Relaxed structures from a DFT study of Cd on Ga's site at the extrinsic stacking fault on (0001) in GaN (P63mc)

They can include metastable forms and reference structures, such as a clean host or a free molecule. Learned potentials proposed many of the starting structures, and made any amorphous part.

A guest at one site (CdGa131N132, charge -1), relaxed in r2SCAN:
264
Lattice="9.551 -5.5143 0 0 11.0286 0 0 0 28.5262" pbc="T T T"
N 4.776 -2.758 1.948
N 7.96 -2.758 1.946
N 0 -0.001 1.945
N 3.184 -0.001 1.946
N 6.368 -0.001 1.948
N 1.592 2.757 1.946
N 4.776 2.757 1.948
N 7.959 2.757 1.946
N 0 5.514 1.948
N 3.184 5.514 1.948
N 6.368 5.514 1.946
N 1.592 8.271 1.946
Ga 6.368 -3.677 2.584
Ga 1.592 -0.919 2.584
Ga 4.776 -0.919 2.585
Ga 7.959 -0.92 2.585
Ga 0 1.837 2.584
Ga 3.184 1.837 2.584
Ga 6.368 1.838 2.585
Ga 1.592 4.594 2.585
Ga 4.776 4.595 2.585
Ga 7.96 4.595 2.584
Ga 0 7.352 2.584
Ga 3.184 7.352 2.585
N 6.368 -3.677 4.535
N 1.592 -0.919 4.534
N 4.776 -0.919 4.535
N 7.959 -0.919 4.535
N 0 1.838 4.534
N 3.184 1.838 4.535
N 6.368 1.838 4.535
N 1.592 4.595 4.535
N 4.776 4.595 4.535
N 7.96 4.595 4.534
N 0 7.352 4.535
N 3.184 7.352 4.535
Ga 4.776 -2.758 5.177
Ga 7.96 -2.757 5.176
Ga 0 0 5.176
Ga 3.184 -0.001 5.176
Ga 6.368 0 5.177
Ga 1.592 2.757 5.176
Ga 4.776 2.757 5.177
Ga 7.959 2.757 5.176
Ga 0 5.514 5.177
Ga 3.184 5.514 5.177
Ga 6.368 5.514 5.176
Ga 1.592 8.271 5.176
N 4.776 -2.758 7.124
N 7.96 -2.757 7.124
N 0 0 7.123
N 3.184 -0.001 7.124
N 6.367 0 7.124
N 1.591 2.757 7.124
N 4.776 2.757 7.124
N 7.959 2.757 7.124
N 0 5.514 7.124
N 3.184 5.514 7.124
N 6.367 5.513 7.124
N 1.593 8.271 7.124
Ga 6.368 -3.677 7.767
Ga 1.592 -0.919 7.769
Ga 4.776 -0.919 7.77
Ga 7.959 -0.919 7.77
Ga 0 1.838 7.769
Ga 3.183 1.837 7.767
Ga 6.367 1.837 7.77
Ga 1.592 4.595 7.77
Ga 4.775 4.595 7.77
Ga 7.959 4.595 7.769
Ga 0 7.353 7.767
Ga 3.184 7.352 7.77
N 6.37 -3.678 9.711
N 1.592 -0.919 9.714
N 4.777 -0.92 9.716
N 7.959 -0.918 9.716
N 0 1.838 9.714
N 3.181 1.837 9.711
N 6.367 1.837 9.716
N 1.592 4.596 9.716
N 4.775 4.595 9.716
N 7.959 4.595 9.714
N 0 7.355 9.711
N 3.185 7.351 9.716
Ga 4.78 -2.76 10.359
Ga 7.959 -2.758 10.36
Ga 0 0 10.361
Ga 3.183 0 10.36
Ga 6.367 0 10.366
Ga 1.592 2.757 10.36
Ga 4.771 2.755 10.359
Ga 7.959 2.757 10.36
Ga 0 5.519 10.359
Ga 3.184 5.514 10.366
Ga 6.368 5.514 10.36
Ga 1.592 8.271 10.36
N 4.786 -2.763 12.301
N 7.961 -2.757 12.303
N 0 0 12.305
N 3.183 -0.002 12.304
N 6.367 0 12.313
N 1.59 2.757 12.304
N 4.765 2.751 12.301
N 7.958 2.758 12.303
N 0 5.526 12.301
N 3.184 5.514 12.313
N 6.368 5.512 12.303
N 1.593 8.273 12.303
Ga 3.194 -1.844 12.945
Ga 0 3.688 12.945
Ga 6.357 3.67 12.945
Ga 7.96 -4.596 12.959
Ga 6.372 -1.841 12.963
Ga 1.591 0.918 12.959
Ga 4.771 0.916 12.963
Ga 7.959 0.924 12.963
Ga 3.179 3.674 12.963
Ga 1.592 6.438 12.963
Ga 4.78 6.43 12.963
Ga 0 9.191 12.959
N 7.962 -4.597 14.901
N 3.209 -1.853 14.874
N 6.377 -1.842 14.909
N 1.589 0.917 14.901
N 4.768 0.912 14.909
N 7.957 0.929 14.909
N 0 3.706 14.874
N 3.174 3.673 14.909
N 6.342 3.661 14.874
N 1.594 6.443 14.909
N 4.783 6.426 14.909
N 0 9.193 14.901
Ga 1.616 -0.933 15.541
Ga 0 1.865 15.54
Ga 7.936 4.581 15.54
Ga 6.377 -3.682 15.563
Ga 4.78 -0.928 15.558
Ga 7.965 -0.911 15.558
Ga 3.174 1.832 15.563
Ga 6.358 1.838 15.558
Ga 1.587 4.603 15.558
Ga 4.771 4.586 15.558
Ga 0 7.363 15.563
Ga 3.194 7.352 15.558
N 1.773 -1.024 17.43
N 0 2.046 17.43
N 7.779 4.49 17.43
N 6.375 -3.681 17.514
N 4.81 -0.932 17.507
N 7.953 -0.884 17.507
N 3.177 1.834 17.514
N 6.34 1.814 17.507
N 1.599 4.631 17.507
N 4.741 4.583 17.507
N 3.212 7.328 17.507
N 0 7.36 17.514
Ga 7.963 -2.728 18.143
Ga 3.208 -0.018 18.144
Ga 7.932 2.744 18.144
Ga 1.589 2.786 18.143
Ga 4.768 2.752 18.15
Ga 0 5.523 18.15
Ga 6.344 5.496 18.143
Ga 1.619 8.259 18.144
Ga 4.784 -2.762 18.15
Cd 0 -0.001 18.154
Ga 6.368 -0.001 18.154
Ga 3.184 5.514 18.154
N 4.779 -2.76 20.11
N 7.961 -2.753 20.109
N 3.188 -0.005 20.109
N 6.368 -0.001 20.113
N 1.59 2.762 20.109
N 4.773 2.755 20.11
N 7.954 2.755 20.109
N 0 5.517 20.11
N 3.184 5.514 20.113
N 6.364 5.51 20.109
N 1.598 8.27 20.109
N 0.001 -0.001 20.342
Ga 6.375 -3.681 20.739
Ga 4.777 -0.921 20.744
Ga 7.96 -0.919 20.744
Ga 3.177 1.834 20.739
Ga 6.367 1.838 20.744
Ga 1.592 4.596 20.744
Ga 4.775 4.594 20.744
Ga 0 7.36 20.739
Ga 3.185 7.352 20.744
Ga 1.599 -0.924 20.776
Ga 0.001 1.845 20.776
Ga 7.953 4.591 20.776
N 6.37 -3.678 22.704
N 1.612 -0.931 22.74
N 4.779 -0.921 22.705
N 7.959 -0.916 22.705
N 3.182 1.836 22.704
N 6.365 1.835 22.705
N 0.001 1.86 22.74
N 1.593 4.598 22.705
N 4.773 4.593 22.705
N 7.94 4.583 22.74
N 3.187 7.349 22.705
N 0.001 7.354 22.704
Ga 4.778 -2.759 23.335
Ga 7.956 -2.752 23.347
Ga 0.001 -0.001 23.316
Ga 3.191 0 23.347
Ga 6.368 -0.001 23.336
Ga 1.596 2.762 23.347
Ga 4.774 2.755 23.335
Ga 7.957 2.751 23.347
Ga 0.001 5.516 23.335
Ga 3.184 5.514 23.336
Ga 6.361 5.514 23.347
Ga 1.595 8.265 23.347
N 4.775 -2.757 25.295
N 7.955 -2.755 25.304
N 0.001 -0.001 25.29
N 3.189 0.002 25.304
N 6.368 -0.001 25.295
N 1.597 2.759 25.304
N 4.777 2.757 25.295
N 7.96 2.751 25.304
N 0.001 5.513 25.295
N 3.184 5.514 25.295
N 6.363 5.516 25.304
N 1.592 8.265 25.304
Ga 6.366 -3.675 25.933
Ga 1.591 -0.919 25.923
Ga 4.778 -0.92 25.931
Ga 7.96 -0.918 25.931
Ga 0.001 1.836 25.923
Ga 3.187 1.839 25.933
Ga 6.367 1.837 25.93
Ga 1.593 4.596 25.93
Ga 4.775 4.594 25.93
Ga 7.961 4.596 25.923
Ga 0.001 7.349 25.933
Ga 3.186 7.351 25.931
N 6.367 -3.676 27.888
N 1.592 -0.92 27.882
N 4.777 -0.92 27.886
N 7.96 -0.918 27.886
N 0 1.838 27.882
N 3.185 1.838 27.888
N 6.367 1.837 27.886
N 1.592 4.596 27.886
N 4.775 4.594 27.886
N 7.96 4.595 27.882
N 0 7.351 27.888
N 3.185 7.351 27.886
Ga 4.776 -2.758 28.522
Ga 7.96 -2.758 28.518
Ga 0 -0.001 28.516
Ga 3.184 -0.001 28.518
Ga 6.368 -0.001 28.521
Ga 1.591 2.757 28.518
Ga 4.776 2.757 28.522
Ga 7.959 2.757 28.518
Ga 0 5.514 28.522
Ga 3.184 5.514 28.521
Ga 6.368 5.513 28.518
Ga 1.593 8.272 28.518

A guest at one site (CdGa131N132, charge -1), relaxed in r2SCAN:
264
Lattice="9.551 -5.5143 0 0 11.0286 0 0 0 28.5262" pbc="T T T"
Ga 3.184 -0.009 0.029
Ga 1.585 2.761 0.029
Ga 4.784 2.761 0.029
N 7.956 -2.756 1.957
N 0.002 0.001 1.956
N 3.184 -0.024 1.993
N 6.366 0.001 1.956
N 9.549 0.002 1.957
N 1.572 2.769 1.993
N 4.796 2.769 1.993
N 7.963 2.759 1.957
N 3.184 5.513 1.956
N 6.371 5.516 1.957
N 1.592 8.268 1.957
N 4.776 8.268 1.957
Ga 6.368 -3.676 2.588
Ga 9.544 -3.677 2.599
Ga 4.78 -0.925 2.599
Ga 7.958 -0.918 2.587
Ga 3.184 1.838 2.567
Ga 6.375 1.838 2.599
Ga 1.589 4.602 2.599
Ga 4.779 4.602 2.599
Ga 7.961 4.596 2.587
Ga 0 7.352 2.588
Ga 3.184 7.351 2.587
Ga 1.588 10.104 2.599
N 6.368 -3.676 4.547
N 7.96 -0.919 4.547
N 3.184 1.838 4.542
N 7.959 4.595 4.547
N 0 7.353 4.547
N 3.184 7.354 4.547
N 9.547 -3.679 4.556
N 4.781 -0.922 4.556
N 6.372 1.835 4.556
N 1.592 4.601 4.556
N 4.776 4.601 4.556
N 1.587 10.107 4.556
Ga 7.958 -2.756 5.183
Ga 3.184 0.002 5.175
Ga 6.37 -0.001 5.185
Ga 1.594 2.756 5.175
Ga 4.774 2.756 5.175
Ga 7.961 2.758 5.183
Ga -0.001 5.516 5.183
Ga 3.184 5.517 5.185
Ga 6.369 5.516 5.183
Ga 9.549 5.513 5.185
Ga 1.592 8.27 5.183
Ga 4.776 8.27 5.183
N 7.958 -2.756 7.138
N 0 0 7.14
N 3.184 0 7.134
N 6.368 0 7.14
N 1.592 2.757 7.134
N 4.776 2.757 7.134
N 7.961 2.758 7.138
N -0.001 5.515 7.138
N 3.184 5.515 7.14
N 6.369 5.515 7.138
N 1.592 8.27 7.138
N 4.776 8.27 7.138
Ga 6.368 -3.676 7.773
Ga 1.593 -0.919 7.77
Ga 4.775 -0.919 7.77
Ga 7.959 -0.919 7.774
Ga 0.001 1.839 7.77
Ga 3.184 1.838 7.768
Ga 6.367 1.839 7.77
Ga 1.592 4.595 7.77
Ga 4.776 4.595 7.77
Ga 7.96 4.595 7.774
Ga 0 7.352 7.773
Ga 3.184 7.352 7.774
N 6.368 -3.676 9.726
N 1.592 -0.919 9.724
N 4.776 -0.919 9.724
N 7.96 -0.919 9.726
N 0 1.838 9.724
N 3.184 1.838 9.723
N 6.368 1.838 9.724
N 1.592 4.595 9.724
N 4.776 4.595 9.724
N 7.96 4.595 9.726
N 0 7.352 9.726
N 3.184 7.353 9.726
Ga 4.776 -2.757 10.362
Ga 7.96 -2.757 10.362
Ga 0.001 0 10.361
Ga 3.184 0 10.36
Ga 6.367 0 10.361
Ga 1.593 2.757 10.36
Ga 4.776 2.757 10.36
Ga 7.959 2.757 10.362
Ga 0.001 5.514 10.362
Ga 3.184 5.514 10.361
Ga 6.367 5.514 10.362
Ga 1.592 8.272 10.362
N 4.776 -2.757 12.314
N 7.96 -2.757 12.314
N 0.001 0 12.313
N 3.184 0 12.313
N 6.367 0 12.313
N 1.592 2.757 12.313
N 4.776 2.757 12.313
N 7.96 2.757 12.314
N 0 5.514 12.314
N 3.184 5.514 12.313
N 6.368 5.514 12.314
N 1.592 8.271 12.314
Ga 7.96 -4.595 12.956
Ga 3.184 -1.838 12.956
Ga 6.368 -1.838 12.956
Ga 1.592 0.919 12.956
Ga 4.776 0.919 12.956
Ga 7.959 0.919 12.956
Ga 0.001 3.676 12.956
Ga 3.184 3.676 12.956
Ga 6.367 3.676 12.956
Ga 1.592 6.433 12.956
Ga 4.776 6.433 12.956
Ga 0 9.191 12.956
N 7.96 -4.595 14.905
N 3.184 -1.838 14.905
N 6.367 -1.838 14.905
N 1.592 0.919 14.906
N 4.776 0.919 14.906
N 7.959 0.919 14.905
N 0.001 3.676 14.905
N 3.184 3.676 14.906
N 6.367 3.676 14.905
N 1.592 6.433 14.905
N 4.776 6.433 14.905
N 0.001 9.19 14.905
Ga 7.96 -0.919 15.549
Ga 7.959 4.595 15.549
Ga 3.184 7.352 15.549
Ga 6.368 -3.676 15.55
Ga 1.593 -0.919 15.552
Ga 4.775 -0.919 15.552
Ga 0.001 1.838 15.552
Ga 3.184 1.838 15.553
Ga 6.367 1.838 15.552
Ga 1.592 4.595 15.552
Ga 4.776 4.595 15.552
Ga 0 7.352 15.55
N 6.368 -3.677 17.496
N 1.593 -0.92 17.498
N 4.775 -0.92 17.498
N 7.96 -0.92 17.494
N 0 1.838 17.498
N 3.184 1.838 17.499
N 6.368 1.838 17.498
N 1.592 4.594 17.498
N 4.776 4.594 17.498
N 7.959 4.595 17.494
N 0 7.352 17.496
N 3.184 7.353 17.494
Ga 7.958 -2.756 18.147
Ga 6.369 -0.001 18.145
Ga 9.55 0 18.147
Ga 7.961 2.758 18.147
Ga 3.184 5.515 18.145
Ga 6.369 5.514 18.147
Ga 9.55 5.513 18.145
Ga 1.593 8.27 18.147
Ga 4.775 8.27 18.147
Ga 3.184 0.001 18.151
Ga 1.593 2.756 18.152
Ga 4.775 2.756 18.151
N 7.957 -2.755 20.088
N 3.184 -0.001 20.094
N 6.371 -0.002 20.085
N 9.548 0.001 20.088
N 1.592 2.757 20.094
N 4.776 2.757 20.094
N 7.962 2.759 20.088
N 3.184 5.518 20.085
N 6.371 5.515 20.088
N 9.548 5.512 20.085
N 1.593 8.268 20.088
N 4.775 8.268 20.088
Ga 6.368 -3.677 20.744
Ga 9.546 -3.68 20.736
Ga 4.781 -0.922 20.736
Ga 7.96 -0.92 20.746
Ga 6.373 1.835 20.736
Ga 1.592 4.601 20.736
Ga 4.776 4.601 20.736
Ga 7.959 4.595 20.746
Ga 0 7.352 20.744
Ga 3.184 7.353 20.746
Ga 1.587 10.106 20.736
Ga 3.184 1.838 20.756
N 6.368 -3.676 22.684
N 9.537 -3.685 22.67
N 4.79 -0.928 22.67
N 7.963 -0.921 22.69
N 3.184 1.838 22.701
N 6.382 1.83 22.67
N 1.592 4.612 22.67
N 4.776 4.612 22.67
N 7.957 4.593 22.69
N 0 7.352 22.684
N 3.184 7.356 22.69
N 1.578 10.101 22.67
Ga 4.778 -2.758 23.341
Ga 7.958 -2.759 23.341
Ga 0.002 0 23.337
Ga 3.184 -0.027 23.325
Ga 6.366 0 23.337
Ga 1.569 2.77 23.325
Ga 4.799 2.77 23.325
Ga 7.961 2.755 23.341
Ga 0.001 5.516 23.341
Ga 3.184 5.513 23.337
Ga 6.367 5.516 23.341
Ga 1.59 8.27 23.341
N 3.184 -0.214 25.211
N 1.407 2.864 25.211
N 4.961 2.864 25.211
N 7.924 -2.749 25.288
N 0.006 0.003 25.288
N 6.362 0.003 25.288
N 9.526 0.026 25.288
N 7.995 2.766 25.288
N 3.184 5.508 25.288
N 6.393 5.54 25.288
N 1.582 8.236 25.288
N 4.786 8.237 25.288
Ga 6.368 -3.676 25.936
Ga 9.527 -3.661 25.922
Ga 4.775 -0.948 25.922
Ga 7.954 -0.916 25.924
Cd 3.184 1.838 25.944
Ga 6.392 1.853 25.922
Ga 1.567 4.608 25.922
Ga 4.801 4.608 25.922
Ga 7.965 4.598 25.924
Ga 3.184 7.346 25.924
Ga 0 7.352 25.936
Ga 1.593 10.081 25.922
N 6.368 -3.676 27.893
N 9.548 -3.673 27.888
N 4.775 -0.924 27.888
N 7.957 -0.918 27.886
N 6.371 1.841 27.888
N 1.588 4.597 27.888
N 4.781 4.597 27.888
N 7.962 4.597 27.886
N 3.184 7.349 27.886
N 0 7.352 27.893
N 1.593 10.105 27.888
N 3.184 1.838 28.127
Ga 7.959 -2.756 28.523
Ga 0.006 0.003 28.518
Ga 6.362 0.003 28.518
Ga 9.55 0 28.523
Ga 7.96 2.759 28.522
Ga 3.184 5.507 28.518
Ga 6.369 5.514 28.523
Ga 1.593 8.27 28.523
Ga 4.775 8.27 28.522

A guest at one site (CdGa131N132, charge -1), relaxed in r2SCAN:
264
Lattice="9.551 -5.5143 0 0 11.0286 0 0 0 28.5262" pbc="T T T"
Cd 0.001 0 0.011
Ga 6.368 0 0.002
Ga 3.184 5.514 0.002
N 4.779 -2.759 1.952
N 7.961 -2.753 1.954
N 3.188 -0.003 1.954
N 6.368 0 1.96
N 1.591 2.762 1.954
N 4.774 2.755 1.952
N 7.955 2.756 1.954
N 0.001 5.517 1.952
N 3.184 5.514 1.96
N 6.365 5.511 1.954
N 1.597 8.27 1.954
N 0.001 0 2.193
Ga 6.374 -3.68 2.584
Ga 1.6 -0.924 2.622
Ga 4.777 -0.921 2.589
Ga 7.961 -0.918 2.589
Ga 0.001 1.847 2.622
Ga 3.179 1.835 2.584
Ga 6.367 1.838 2.589
Ga 1.592 4.596 2.589
Ga 4.776 4.594 2.589
Ga 7.952 4.591 2.622
Ga 0.001 7.359 2.584
Ga 3.186 7.353 2.589
N 6.37 -3.677 4.548
N 4.78 -0.92 4.549
N 7.96 -0.916 4.549
N 3.183 1.837 4.548
N 6.365 1.836 4.549
N 1.593 4.599 4.549
N 4.773 4.594 4.549
N 0.001 7.354 4.548
N 3.187 7.35 4.549
N 1.613 -0.931 4.586
N 0.001 1.862 4.586
N 7.94 4.583 4.586
Ga 4.778 -2.758 5.18
Ga 7.956 -2.751 5.192
Ga 0.001 0 5.16
Ga 3.191 0 5.192
Ga 6.368 0 5.18
Ga 1.596 2.763 5.192
Ga 4.775 2.756 5.18
Ga 7.957 2.751 5.192
Ga 0.001 5.516 5.18
Ga 3.184 5.514 5.18
Ga 6.361 5.515 5.192
Ga 1.596 8.265 5.192
N 4.775 -2.757 7.139
N 7.955 -2.754 7.148
N 0.001 0 7.134
N 3.189 0.003 7.148
N 6.368 0 7.14
N 1.597 2.76 7.148
N 4.777 2.758 7.139
N 7.96 2.752 7.148
N 0.001 5.513 7.139
N 3.184 5.514 7.14
N 6.363 5.517 7.148
N 1.593 8.266 7.148
Ga 6.366 -3.675 7.778
Ga 1.591 -0.918 7.767
Ga 4.778 -0.92 7.775
Ga 7.96 -0.917 7.775
Ga 0.001 1.836 7.767
Ga 3.187 1.84 7.778
Ga 6.367 1.837 7.775
Ga 1.593 4.597 7.775
Ga 4.775 4.595 7.775
Ga 7.962 4.596 7.767
Ga 0.001 7.35 7.778
Ga 3.186 7.351 7.775
N 6.367 -3.676 9.733
N 1.593 -0.919 9.727
N 4.777 -0.92 9.731
N 7.96 -0.917 9.731
N 0.001 1.838 9.727
N 3.185 1.839 9.733
N 6.367 1.838 9.731
N 1.592 4.597 9.731
N 4.775 4.595 9.731
N 7.96 4.595 9.727
N 0.001 7.352 9.733
N 3.186 7.352 9.731
Ga 4.776 -2.757 10.365
Ga 7.961 -2.757 10.361
Ga 0.001 0 10.359
Ga 3.184 -0.001 10.361
Ga 6.368 0 10.364
Ga 1.592 2.757 10.361
Ga 4.776 2.757 10.365
Ga 7.959 2.758 10.361
Ga 0.001 5.515 10.365
Ga 3.184 5.514 10.364
Ga 6.369 5.514 10.361
Ga 1.593 8.272 10.361
N 4.776 -2.757 12.32
N 7.96 -2.757 12.317
N 0.001 0 12.316
N 3.184 0 12.317
N 6.368 0 12.319
N 1.592 2.757 12.317
N 4.776 2.757 12.32
N 7.96 2.758 12.317
N 0.001 5.514 12.32
N 3.184 5.515 12.319
N 6.368 5.514 12.317
N 1.593 8.272 12.317
Ga 7.96 -4.595 12.956
Ga 3.184 -1.838 12.957
Ga 6.368 -1.838 12.957
Ga 1.592 0.919 12.956
Ga 4.776 0.919 12.957
Ga 7.96 0.92 12.957
Ga 0.001 3.676 12.957
Ga 3.184 3.676 12.957
Ga 6.368 3.677 12.957
Ga 1.592 6.434 12.957
Ga 4.777 6.433 12.957
Ga 0.001 9.191 12.956
N 7.96 -4.595 14.908
N 3.184 -1.838 14.909
N 6.368 -1.838 14.909
N 1.592 0.919 14.908
N 4.776 0.919 14.909
N 7.96 0.919 14.909
N 0.001 3.676 14.909
N 3.184 3.676 14.909
N 6.368 3.677 14.909
N 1.592 6.434 14.909
N 4.776 6.434 14.909
N 0.001 9.191 14.908
Ga 6.368 -3.676 15.551
Ga 1.592 -0.919 15.551
Ga 4.776 -0.919 15.551
Ga 7.96 -0.919 15.551
Ga 0.001 1.838 15.551
Ga 3.184 1.838 15.551
Ga 6.368 1.838 15.551
Ga 1.592 4.595 15.551
Ga 4.776 4.595 15.551
Ga 7.96 4.596 15.551
Ga 0.001 7.353 15.551
Ga 3.184 7.353 15.551
N 6.368 -3.676 17.5
N 1.592 -0.919 17.5
N 4.776 -0.919 17.499
N 7.96 -0.919 17.499
N 0.001 1.838 17.5
N 3.184 1.838 17.5
N 6.368 1.838 17.499
N 1.593 4.595 17.499
N 4.776 4.596 17.499
N 7.96 4.595 17.5
N 0.001 7.353 17.5
N 3.184 7.352 17.499
Ga 4.776 -2.757 18.146
Ga 7.96 -2.757 18.148
Ga 0.001 0 18.149
Ga 3.184 0 18.148
Ga 6.368 0 18.147
Ga 1.592 2.757 18.148
Ga 4.776 2.757 18.146
Ga 7.96 2.758 18.148
Ga 0.001 5.514 18.146
Ga 3.184 5.514 18.147
Ga 6.368 5.514 18.148
Ga 1.593 8.272 18.148
N 4.776 -2.757 20.089
N 7.96 -2.757 20.093
N 0.001 0 20.093
N 3.184 -0.001 20.092
N 6.368 0 20.09
N 1.592 2.757 20.093
N 4.777 2.757 20.089
N 7.959 2.757 20.093
N 0.001 5.514 20.089
N 3.184 5.514 20.09
N 6.368 5.513 20.093
N 1.593 8.272 20.092
Ga 6.367 -3.676 20.737
Ga 1.592 -0.919 20.744
Ga 4.777 -0.92 20.739
Ga 7.96 -0.918 20.739
Ga 0.001 1.837 20.744
Ga 3.186 1.839 20.737
Ga 6.367 1.838 20.739
Ga 1.592 4.596 20.739
Ga 4.775 4.594 20.739
Ga 7.961 4.596 20.744
Ga 0.001 7.351 20.737
Ga 3.186 7.352 20.739
N 6.365 -3.674 22.677
N 1.592 -0.919 22.686
N 4.779 -0.921 22.681
N 7.96 -0.916 22.681
N 0.001 1.838 22.686
N 3.188 1.84 22.677
N 6.365 1.836 22.681
N 1.592 4.598 22.681
N 4.773 4.593 22.681
N 7.96 4.595 22.686
N 0.001 7.348 22.677
N 3.187 7.351 22.681
Ga 4.776 -2.757 23.338
Ga 7.955 -2.755 23.328
Ga 0.001 0 23.349
Ga 3.189 0.003 23.328
Ga 6.368 0 23.336
Ga 1.597 2.76 23.328
Ga 4.777 2.757 23.338
Ga 7.96 2.751 23.328
Ga 0.001 5.513 23.338
Ga 3.184 5.514 23.336
Ga 6.363 5.517 23.328
Ga 1.592 8.265 23.328
N 4.773 -2.756 25.282
N 7.945 -2.749 25.262
N 0.001 0 25.294
N 3.199 0.008 25.262
N 6.368 0 25.277
N 7.96 2.74 25.262
N 1.607 2.765 25.262
N 4.779 2.758 25.282
N 0.001 5.51 25.282
N 3.184 5.514 25.277
N 6.353 5.522 25.262
N 1.593 8.254 25.262
Ga 6.369 -3.677 25.93
Ga 1.615 -0.933 25.917
Ga 4.778 -0.918 25.934
Ga 7.957 -0.919 25.934
Ga 3.183 1.837 25.93
Ga 6.369 1.835 25.934
Ga 0.001 1.864 25.918
Ga 1.595 4.596 25.934
Ga 4.774 4.597 25.934
Ga 7.937 4.582 25.918
Ga 3.184 7.35 25.934
Ga 0.001 7.353 25.93
N 1.778 -1.026 27.804
N 0.001 2.051 27.804
N 7.775 4.488 27.804
N 6.374 -3.68 27.881
N 4.812 -0.928 27.88
N 7.95 -0.885 27.88
N 3.179 1.835 27.881
N 6.343 1.812 27.88
N 1.602 4.63 27.88
N 4.741 4.586 27.88
N 3.21 7.326 27.88
N 0.001 7.358 27.881
Ga 4.782 -2.761 28.517
Ga 7.961 -2.729 28.515
Ga 3.209 -0.015 28.515
Ga 7.935 2.744 28.515
Ga 1.591 2.785 28.515
Ga 4.77 2.754 28.517
Ga 0.001 5.521 28.517
Ga 6.344 5.499 28.515
Ga 1.618 8.258 28.515
